Relaxed structures from a DFT study of Al(CH3CH(CH2)CH3)Cl2 adsorbed on Al-terminated Al3Ta(110)

They can include metastable forms and reference structures, such as a clean host or a free molecule. Learned potentials proposed many of the starting structures, and made any amorphous part.

A slab (Al67C4Cl2H9Ta18), relaxed in rev-vdW-DF2 with the first 48 atoms held:
100
Lattice="10.8783 0 0 -2.7196 12.8247 0 0 0 27.5" pbc="T T F"
Al 1.36 2.138 6
Al 4.079 2.138 6
Al 6.799 2.138 6
Al 9.518 2.138 6
Al -1.36 6.412 6
Al 1.36 6.412 6
Al 4.079 6.412 6
Al 6.799 6.412 6
Al -1.36 10.687 6
Al 1.36 10.687 6
Al 4.079 10.687 6
Al 6.799 10.687 6
Al 0 0 7.36
Ta 2.72 0 7.36
Al 5.439 0 7.36
Ta 8.159 0 7.36
Ta 0 4.275 7.36
Al 2.72 4.275 7.36
Ta 5.439 4.275 7.36
Al 8.159 4.275 7.36
Al 0 8.55 7.36
Ta 2.72 8.55 7.36
Al 5.439 8.55 7.36
Ta 8.159 8.55 7.36
Al 1.36 2.138 8.72
Al 4.079 2.138 8.72
Al 6.799 2.138 8.72
Al 9.518 2.138 8.72
Al -1.36 6.412 8.72
Al 1.36 6.412 8.72
Al 4.079 6.412 8.72
Al 6.799 6.412 8.72
Al -1.36 10.687 8.72
Al 1.36 10.687 8.72
Al 4.079 10.687 8.72
Al 6.799 10.687 8.72
Ta 0 0 10.079
Al 2.72 0 10.079
Ta 5.439 0 10.079
Al 8.159 0 10.079
Al 0 4.275 10.079
Ta 2.72 4.275 10.079
Al 5.439 4.275 10.079
Ta 8.159 4.275 10.079
Ta 0 8.55 10.079
Al 2.72 8.55 10.079
Ta 5.439 8.55 10.079
Al 8.159 8.55 10.079
Al 1.361 2.135 11.387
Al 4.079 2.133 11.435
Al 6.795 2.14 11.398
Al 9.516 2.141 11.412
Al -1.359 6.413 11.412
Al 1.36 6.417 11.419
Al 4.08 6.41 11.416
Al 6.801 6.409 11.412
Al -1.358 10.692 11.383
Al 1.36 10.691 11.435
Al 4.074 10.684 11.405
Al 6.795 10.684 11.402
Ta 0.002 4.28 12.787
Ta 5.448 4.262 12.783
Ta 8.16 8.549 12.783
Ta 2.727 8.562 12.788
Ta 5.428 12.823 12.775
Ta 2.7 0.001 12.854
Al 5.431 0 13.006
Al 10.845 0.004 12.963
Al 2.728 4.271 13.029
Al 8.167 4.287 12.997
Al 5.443 8.533 12.998
Al 0.01 8.559 13.024
Al 1.315 2.155 13.988
Al 6.83 2.153 14.017
Al -1.402 10.669 13.976
Al 4.106 10.674 14.027
Al 6.784 10.682 14.033
Al 9.508 2.138 14.052
Al -1.358 6.418 14.054
Al 1.369 6.422 14.06
Al 4.081 6.411 14.058
Al 6.794 6.401 14.051
Al 4.118 2.173 14.157
Al 1.394 10.657 14.163
Al 2.678 0.027 15.663
H 7.761 12.299 15.992
Cl 4.146 1.75 16.468
Cl 1.258 11.038 16.498
H -1.732 10.395 16.917
C 1.277 0.338 17.042
H 1.031 1.417 16.951
C 8.137 12.346 17.039
H 9.544 1.205 17.502
H 7.457 10.309 17.471
C 8.378 10.912 17.518
H 6.096 12.438 17.829
C 9.755 0.188 17.868
H 1.779 0.243 18.026
H -2.147 10.913 18.562
H 10.062 0.269 18.924

A slab (Al67C4Cl2H9Ta18), relaxed in rev-vdW-DF2 with the first 48 atoms held:
100
Lattice="10.8783 0 0 -2.7196 12.8247 0 0 0 27.5" pbc="T T F"
Al 1.36 2.138 6
Al 4.079 2.138 6
Al 6.799 2.138 6
Al 9.518 2.138 6
Al -1.36 6.412 6
Al 1.36 6.412 6
Al 4.079 6.412 6
Al 6.799 6.412 6
Al -1.36 10.687 6
Al 1.36 10.687 6
Al 4.079 10.687 6
Al 6.799 10.687 6
Al 0 0 7.36
Ta 2.72 0 7.36
Al 5.439 0 7.36
Ta 8.159 0 7.36
Ta 0 4.275 7.36
Al 2.72 4.275 7.36
Ta 5.439 4.275 7.36
Al 8.159 4.275 7.36
Al 0 8.55 7.36
Ta 2.72 8.55 7.36
Al 5.439 8.55 7.36
Ta 8.159 8.55 7.36
Al 1.36 2.138 8.72
Al 4.079 2.138 8.72
Al 6.799 2.138 8.72
Al 9.518 2.138 8.72
Al -1.36 6.412 8.72
Al 1.36 6.412 8.72
Al 4.079 6.412 8.72
Al 6.799 6.412 8.72
Al -1.36 10.687 8.72
Al 1.36 10.687 8.72
Al 4.079 10.687 8.72
Al 6.799 10.687 8.72
Ta 0 0 10.079
Al 2.72 0 10.079
Ta 5.439 0 10.079
Al 8.159 0 10.079
Al 0 4.275 10.079
Ta 2.72 4.275 10.079
Al 5.439 4.275 10.079
Ta 8.159 4.275 10.079
Ta 0 8.55 10.079
Al 2.72 8.55 10.079
Ta 5.439 8.55 10.079
Al 8.159 8.55 10.079
Al 1.361 2.135 11.417
Al 4.081 2.134 11.412
Al 6.8 2.139 11.412
Al 9.519 2.142 11.42
Al -1.359 6.416 11.434
Al 1.355 6.41 11.402
Al 4.076 6.409 11.407
Al 6.802 6.415 11.383
Al -1.36 10.685 11.435
Al 1.356 10.69 11.401
Al 4.077 10.69 11.412
Al 6.8 10.684 11.384
Ta 8.161 0.004 12.786
Ta 0.007 4.288 12.789
Ta 5.44 4.271 12.782
Ta 2.71 8.549 12.779
Ta 8.141 8.551 12.837
Ta 0.009 12.813 12.786
Al 5.447 0.01 12.997
Al 2.725 4.261 13
Al 8.168 4.286 13.028
Al 5.409 8.549 12.962
Al -0.008 8.552 13.005
Al -2.711 12.818 13.028
Al 1.387 6.399 14.023
Al 4.069 6.41 14.045
Al 6.752 6.395 13.979
Al 1.385 10.703 14.023
Al 6.754 10.704 13.98
Al 1.36 2.137 14.058
Al 4.074 2.126 14.051
Al 6.802 2.143 14.053
Al 9.526 2.147 14.06
Al 4.068 10.688 14.052
Al -1.328 6.39 14.159
Al -1.326 10.716 14.162
Al 8.059 8.547 15.634
H 5.579 8.578 16.32
Cl -1.408 6.823 16.486
Cl -1.431 10.319 16.481
H 6.766 5.871 16.911
C 6.522 8.658 16.901
H 5.057 6.286 17.198
H 6.55 9.699 17.276
C 6.063 6.281 17.655
C 6.45 7.692 18.099
H 6.04 5.582 18.505
H 7.448 7.639 18.574
H 4.448 8.28 18.719
C 5.459 8.2 19.152
H 5.746 9.197 19.519
H 5.404 7.52 20.016

A slab (Al67C4Cl2H9Ta18), relaxed in rev-vdW-DF2 with the first 48 atoms held:
100
Lattice="10.8783 0 0 -2.7196 12.8247 0 0 0 27.5" pbc="T T F"
Al 1.36 2.138 6
Al 4.079 2.138 6
Al 6.799 2.138 6
Al 9.518 2.138 6
Al -1.36 6.412 6
Al 1.36 6.412 6
Al 4.079 6.412 6
Al 6.799 6.412 6
Al -1.36 10.687 6
Al 1.36 10.687 6
Al 4.079 10.687 6
Al 6.799 10.687 6
Al 0 0 7.36
Ta 2.72 0 7.36
Al 5.439 0 7.36
Ta 8.159 0 7.36
Ta 0 4.275 7.36
Al 2.72 4.275 7.36
Ta 5.439 4.275 7.36
Al 8.159 4.275 7.36
Al 0 8.55 7.36
Ta 2.72 8.55 7.36
Al 5.439 8.55 7.36
Ta 8.159 8.55 7.36
Al 1.36 2.138 8.72
Al 4.079 2.138 8.72
Al 6.799 2.138 8.72
Al 9.518 2.138 8.72
Al -1.36 6.412 8.72
Al 1.36 6.412 8.72
Al 4.079 6.412 8.72
Al 6.799 6.412 8.72
Al -1.36 10.687 8.72
Al 1.36 10.687 8.72
Al 4.079 10.687 8.72
Al 6.799 10.687 8.72
Ta 0 0 10.079
Al 2.72 0 10.079
Ta 5.439 0 10.079
Al 8.159 0 10.079
Al 0 4.275 10.079
Ta 2.72 4.275 10.079
Al 5.439 4.275 10.079
Ta 8.159 4.275 10.079
Ta 0 8.55 10.079
Al 2.72 8.55 10.079
Ta 5.439 8.55 10.079
Al 8.159 8.55 10.079
Al 1.361 2.139 11.415
Al 4.077 2.142 11.419
Al 6.8 2.135 11.414
Al 9.518 2.133 11.411
Al -1.36 6.407 11.389
Al 1.362 6.419 11.423
Al 4.078 6.419 11.424
Al 6.798 6.408 11.393
Al -1.358 10.689 11.418
Al 1.359 10.684 11.395
Al 4.081 10.685 11.394
Al 6.798 10.69 11.415
Ta 2.719 0.005 12.791
Ta 8.163 0 12.779
Ta -0.006 4.286 12.778
Ta 5.445 4.289 12.781
Ta 8.159 8.547 12.779
Ta 2.72 8.545 12.87
Al 0.002 0.005 13.009
Al 5.441 0.018 13.011
Al 8.158 4.249 12.981
Al 2.721 4.306 13.042
Al -0.013 8.528 12.981
Al 5.452 8.527 12.99
Al 9.52 2.143 14.049
Al 6.832 6.392 14.011
Al 9.484 6.39 14.006
Al 1.325 10.71 14.002
Al 4.108 10.717 14.009
Al 6.797 2.144 14.057
Al 1.358 2.153 14.054
Al 4.082 2.153 14.059
Al 1.298 6.38 14.128
Al 4.138 6.385 14.134
Al -1.372 10.684 14.059
Al 6.808 10.691 14.052
Al 2.691 8.413 15.684
H 3.691 11.29 16.082
Cl 1.033 6.879 16.433
Cl 4.351 6.887 16.448
H 5.33 9.644 17.058
C 2.549 9.771 17.133
H 1.517 10.173 17.056
C 3.554 10.926 17.142
H 2.087 12.506 17.487
C 4.932 10.492 17.638
H 5.656 11.32 17.575
H 6.486 0.161 17.852
C 3.044 12.155 17.901
H 2.584 9.237 18.101
H 4.872 10.172 18.691
H 2.882 11.904 18.962
